Relaxed surfaces of Mn3Al9Si (P63/mmc)

Miller indices refer to the conventional cell with roughly a = 7.5 Å, c = 7.7 Å. A slab's termination, or an adsorbate's site, needn't be the most stable one. Unless it was free, the lattice is the bulk crystal's, which may come from another functional.

A (10-13) slab (90 Al, 30 Mn and 10 Si atoms, net moment 67.2 μB), relaxed in r2SCAN with the first 48 atoms held:
130
Lattice="7.4697 0 0 3.7349 20.87 0 0 0 26.7396" pbc="T T F"
Si 7.47 17.678 11.231
Al 5.199 19.072 11.191
Al 9.74 19.072 11.191
Al 5.199 16.284 11.271
Al 9.74 16.284 11.271
Al 2.271 5.28 11.497
Al 5.199 5.28 11.497
Mn 2.429 11.658 11.549
Mn 5.041 11.658 11.549
Al 7.47 11.47 11.623
Al 2.345 0.778 11.725
Al 5.125 0.778 11.725
Al 7.47 6.848 11.899
Al 3.735 13.926 12.204
Si 7.47 4.235 12.421
Mn 3.735 9.554 12.381
Mn 7.47 19.787 12.461
Al 7.47 15.415 12.638
Al 7.47 1.623 12.943
Al 2.345 7.693 13.117
Al 5.125 7.693 13.117
Al 3.735 17.871 13.219
Al 2.271 3.191 13.345
Al 5.199 3.191 13.345
Mn 6.164 17.683 13.293
Mn 8.776 17.683 13.293
Si 3.735 11.663 13.611
Al 6.005 13.057 13.571
Al 8.934 13.057 13.571
Al 6.005 10.269 13.651
Al 8.934 10.269 13.651
Mn 1.306 5.643 13.928
Mn 6.164 5.643 13.928
Al 5.199 20.134 13.876
Al 9.74 20.134 13.876
Al 3.735 5.454 14.003
Al 5.125 15.633 14.104
Al 9.815 15.633 14.104
Al 3.735 0.833 14.278
Al 7.47 7.91 14.584
Mn 7.47 3.539 14.76
Mn 3.735 13.771 14.841
Si 7.47 19.09 14.801
Al 3.735 9.4 15.017
Al 7.47 16.477 15.323
Al 1.39 1.677 15.497
Al 6.08 1.677 15.497
Al 7.47 11.856 15.598
Al 7.47 18.636 7.198
Si 7.469 16.093 7.615
Mn 7.47 0.88 7.694
Al 3.735 6.676 8.002
Al 5.145 19.731 8.206
Al 9.794 19.731 8.207
Al 7.469 13.63 8.298
Mn 2.464 8.923 8.49
Mn 5.006 8.923 8.492
Al 7.469 9.146 8.502
Si 7.47 2.985 8.721
Al 5.196 15.267 8.653
Al 9.743 15.266 8.653
Al 2.323 1.441 8.828
Al 5.147 1.441 8.828
Al 2.301 4.318 8.888
Al 5.169 4.317 8.887
Al 5.985 11.387 9.053
Al 8.954 11.387 9.053
Mn 6.176 17.614 9.14
Mn 8.764 17.614 9.14
Al 3.735 17.53 9.183
Al 1.354 6.834 9.276
Al 6.116 6.834 9.276
Al 3.735 13.003 9.559
Al 7.47 19.921 9.812
Mn 7.47 4.915 10.027
Si 3.735 10.346 10.019
Mn 7.47 15.578 10.053
Al 7.47 0.548 10.307
Al 3.735 7.616 10.596
Al 3.735 3.004 10.831
Al 6.081 13.724 10.783
Al 8.858 13.724 10.783
Mn 1.309 2.823 10.885
Mn 6.161 2.823 10.885
Al 6.036 9.218 10.987
Al 8.903 9.218 10.986
Mn 2.442 11.668 15.676
Mn 5.028 11.668 15.676
Al 5.198 18.027 15.712
Al 9.742 18.026 15.712
Al 2.299 7.037 15.929
Al 5.171 7.037 15.929
Al 2.296 4.214 16.025
Al 5.174 4.214 16.026
Si 7.47 5.634 15.965
Al 6.031 14.118 16.239
Al 8.909 14.118 16.239
Mn 6.163 20.5 16.322
Mn 8.776 20.5 16.322
Al 3.735 20.304 16.363
Al 6.106 9.622 16.507
Al 8.832 9.622 16.507
Al 3.735 15.712 16.622
Al 3.735 1.893 16.929
Si 3.735 13.014 17.202
Mn 7.47 18.409 17.175
Mn 7.469 7.715 17.279
Al 7.469 3.372 17.455
Al 3.735 10.363 17.701
Al 6.116 16.503 17.939
Al 8.823 16.503 17.94
Mn 1.282 5.654 18.09
Mn 6.188 5.654 18.09
Al 3.735 5.783 18.107
Al 6.033 12.004 18.1
Al 8.907 12.004 18.099
Al 5.169 19.005 18.31
Al 9.77 19.006 18.311
Al 1.402 0.985 18.38
Al 6.068 0.985 18.38
Al 2.289 8.056 18.51
Al 5.18 8.056 18.511
Si 7.469 20.329 18.482
Mn 5.003 14.427 18.742
Mn 9.936 14.427 18.74
Al 7.47 14.211 18.781
Al 2.358 3.522 18.892
Al 5.111 3.522 18.892
Al 3.735 16.678 19.218
Mn 3.735 1.531 19.594

A (10-13) slab (90 Al, 30 Mn and 10 Si atoms, net moment 66.5 μB), relaxed in r2SCAN with the first 47 atoms held:
130
Lattice="7.4697 0 0 3.7349 20.87 0 0 0 27.2216" pbc="T T F"
Al 2.271 5.28 11.497
Al 5.199 5.28 11.497
Mn 2.429 11.658 11.549
Mn 5.041 11.658 11.549
Al 7.47 11.47 11.623
Al 2.345 0.778 11.725
Al 5.125 0.778 11.725
Al 7.47 6.848 11.899
Al 3.735 13.926 12.204
Si 7.47 4.235 12.421
Mn 3.735 9.554 12.381
Mn 7.47 19.787 12.461
Al 7.47 15.415 12.638
Al 7.47 1.623 12.943
Al 2.345 7.693 13.117
Al 5.125 7.693 13.117
Al 3.735 17.871 13.219
Al 2.271 3.191 13.345
Al 5.199 3.191 13.345
Mn 6.164 17.683 13.293
Mn 8.776 17.683 13.293
Si 3.735 11.663 13.611
Al 6.005 13.057 13.571
Al 8.934 13.057 13.571
Al 6.005 10.269 13.651
Al 8.934 10.269 13.651
Mn 1.306 5.643 13.928
Mn 6.164 5.643 13.928
Al 5.199 20.134 13.876
Al 9.74 20.134 13.876
Al 3.735 5.454 14.003
Al 5.125 15.633 14.104
Al 9.815 15.633 14.104
Al 3.735 0.833 14.278
Al 7.47 7.91 14.584
Mn 7.47 3.539 14.76
Mn 3.735 13.771 14.841
Si 7.47 19.09 14.801
Al 3.735 9.4 15.017
Al 7.47 16.477 15.323
Al 1.39 1.677 15.497
Al 6.08 1.677 15.497
Al 7.47 11.856 15.598
Mn 2.429 11.667 15.673
Mn 5.041 11.667 15.673
Al 5.199 18.046 15.725
Al 9.74 18.046 15.725
Al 7.469 18.466 7.285
Mn 7.47 0.891 7.661
Al 3.735 6.642 8.005
Al 5.131 19.742 8.221
Al 9.808 19.742 8.22
Al 7.469 9.106 8.434
Mn 2.466 8.894 8.481
Mn 5.003 8.894 8.484
Si 7.47 2.97 8.74
Al 5.171 15.319 8.717
Al 9.768 15.318 8.717
Al 2.324 1.442 8.831
Al 5.146 1.442 8.831
Al 2.299 4.301 8.896
Al 5.171 4.301 8.896
Al 6.034 11.314 9.127
Al 8.904 11.314 9.126
Al 3.735 17.56 9.17
Mn 6.169 17.674 9.194
Mn 8.77 17.674 9.194
Al 1.354 6.814 9.28
Al 6.116 6.813 9.28
Al 3.735 12.97 9.523
Al 7.47 19.948 9.817
Mn 7.47 15.611 9.902
Mn 7.47 4.902 10.038
Si 3.734 10.313 10.022
Al 7.47 0.564 10.293
Al 3.735 7.606 10.599
Al 6.106 13.708 10.703
Al 8.834 13.708 10.704
Al 3.735 3.008 10.846
Mn 1.311 2.824 10.898
Mn 6.159 2.824 10.898
Al 6.031 9.204 10.981
Al 8.908 9.204 10.98
Si 7.47 17.703 11.238
Al 5.188 19.092 11.185
Al 9.751 19.091 11.185
Al 5.179 16.299 11.305
Al 9.761 16.298 11.305
Al 2.299 7.027 15.937
Al 5.17 7.027 15.937
Si 7.47 5.619 15.957
Al 2.283 4.233 16.053
Al 5.186 4.233 16.053
Al 6.029 14.121 16.242
Al 8.91 14.121 16.242
Mn 6.159 20.503 16.33
Mn 8.78 20.503 16.33
Al 3.735 20.316 16.378
Al 6.092 9.614 16.515
Al 8.847 9.614 16.515
Al 3.735 15.714 16.625
Al 3.735 1.89 16.924
Mn 7.47 7.719 17.229
Si 3.735 13.015 17.197
Mn 7.47 18.423 17.189
Al 7.469 3.37 17.405
Al 3.734 10.359 17.724
Al 6.115 16.508 17.939
Al 8.824 16.509 17.94
Mn 1.29 5.646 18.034
Mn 6.179 5.647 18.035
Al 3.735 5.796 18.054
Al 6.034 12.012 18.094
Al 8.907 12.011 18.094
Al 5.17 19.018 18.327
Al 9.77 19.019 18.327
Al 1.413 1.007 18.392
Al 6.056 1.008 18.392
Si 7.47 20.344 18.493
Al 2.246 8.032 18.577
Al 5.224 8.033 18.577
Mn 5.004 14.427 18.75
Mn 9.936 14.427 18.747
Al 7.47 14.221 18.789
Al 2.323 3.575 19.021
Al 5.148 3.575 19.021
Al 3.735 16.683 19.217
Mn 3.735 1.56 19.549
Si 7.47 7.161 19.61
Al 7.47 4.683 20.012

A (11-22) slab (72 Al, 24 Mn and 8 Si atoms, net moment 54.1 μB), relaxed in r2SCAN with the first 42 atoms held:
104
Lattice="10.711 0 0 0 12.9379 0 0 0 24.4092" pbc="T T F"
Al 9.615 7.78 10.48
Al 4.259 11.627 10.48
Mn 5.966 0.754 10.796
Mn 0.611 5.715 10.796
Al 7.912 2.622 10.866
Al 2.556 3.847 10.866
Al 5.908 9.428 10.856
Al 0.552 9.979 10.856
Si 8.253 0 11.198
Si 2.897 6.469 11.198
Al 5.242 2.959 11.54
Al 10.597 3.51 11.54
Al 3.238 9.091 11.53
Al 8.593 10.316 11.53
Mn 5.183 7.223 11.6
Mn 10.539 12.184 11.6
Al 1.535 1.311 11.916
Al 6.891 5.158 11.916
Al 4.273 0.551 12.536
Mn 9.628 1.508 12.536
Mn 4.273 4.961 12.536
Al 9.628 5.918 12.536
Al 0.973 7.78 12.494
Al 6.328 11.627 12.494
Al 7.572 7.78 12.579
Al 2.217 11.627 12.579
Al 7.01 1.311 13.157
Al 1.655 5.158 13.157
Al 3.303 2.959 13.532
Al 8.659 3.51 13.532
Mn 3.362 7.223 13.472
Al 5.307 9.091 13.543
Al 10.663 10.316 13.543
Mn 8.717 12.184 13.472
Si 0.293 0 13.875
Si 5.648 6.469 13.875
Al 0.633 2.622 14.206
Al 5.989 3.847 14.206
Al 2.637 9.428 14.217
Al 7.993 9.979 14.217
Mn 2.579 0.754 14.277
Mn 7.934 5.715 14.277
Mn 4.14 1.412 7.107
Mn 9.495 5.057 7.107
Al 9.645 0.54 7.23
Al 4.289 5.929 7.23
Al 2.137 7.683 7.278
Al 6.201 7.826 7.269
Al 0.846 11.581 7.269
Al 7.492 11.723 7.278
Al 1.582 1.238 7.709
Al 6.937 5.23 7.709
Al 8.567 2.954 8.088
Al 3.211 3.514 8.088
Mn 8.568 7.218 8.09
Al 10.529 9.108 8.114
Al 5.174 10.299 8.114
Mn 3.213 12.189 8.09
Si 0.144 6.536 8.515
Si 5.499 12.87 8.515
Al 7.872 9.457 8.745
Al 2.516 9.95 8.745
Al 5.865 2.686 8.809
Al 0.509 3.783 8.809
Mn 7.721 0.777 8.885
Mn 2.365 5.692 8.885
Al 4.15 7.779 9.257
Al 9.506 11.628 9.257
Al 3.565 1.313 9.84
Al 8.92 5.156 9.84
Al 10.202 1.313 9.892
Al 4.847 5.156 9.892
Al 6.9 7.039 9.887
Mn 1.535 7.973 9.879
Mn 6.891 11.434 9.879
Al 1.544 12.368 9.887
Al 9.637 7.765 14.55
Al 4.281 11.642 14.55
Al 4.895 1.349 15.229
Al 9.068 1.279 15.235
Al 10.251 5.12 15.229
Al 3.713 5.19 15.235
Al 1.668 7.058 15.248
Mn 7.029 7.959 15.224
Mn 1.673 11.448 15.224
Al 7.023 12.349 15.248
Al 4.477 7.809 15.863
Al 9.833 11.597 15.863
Mn 0.775 0.745 16.228
Mn 6.131 5.724 16.228
Al 2.606 2.623 16.342
Al 7.961 3.846 16.342
Al 0.759 9.422 16.341
Al 6.115 9.985 16.341
Si 8.329 6.501 16.653
Si 2.973 12.906 16.653
Al 8.796 9.114 16.755
Al 3.441 10.293 16.755
Al 10.515 3.009 16.919
Al 5.16 3.46 16.919
Al 6.939 1.389 17.039
Al 1.583 5.08 17.039
Mn 10.622 7.117 17.014
Mn 5.267 12.29 17.014
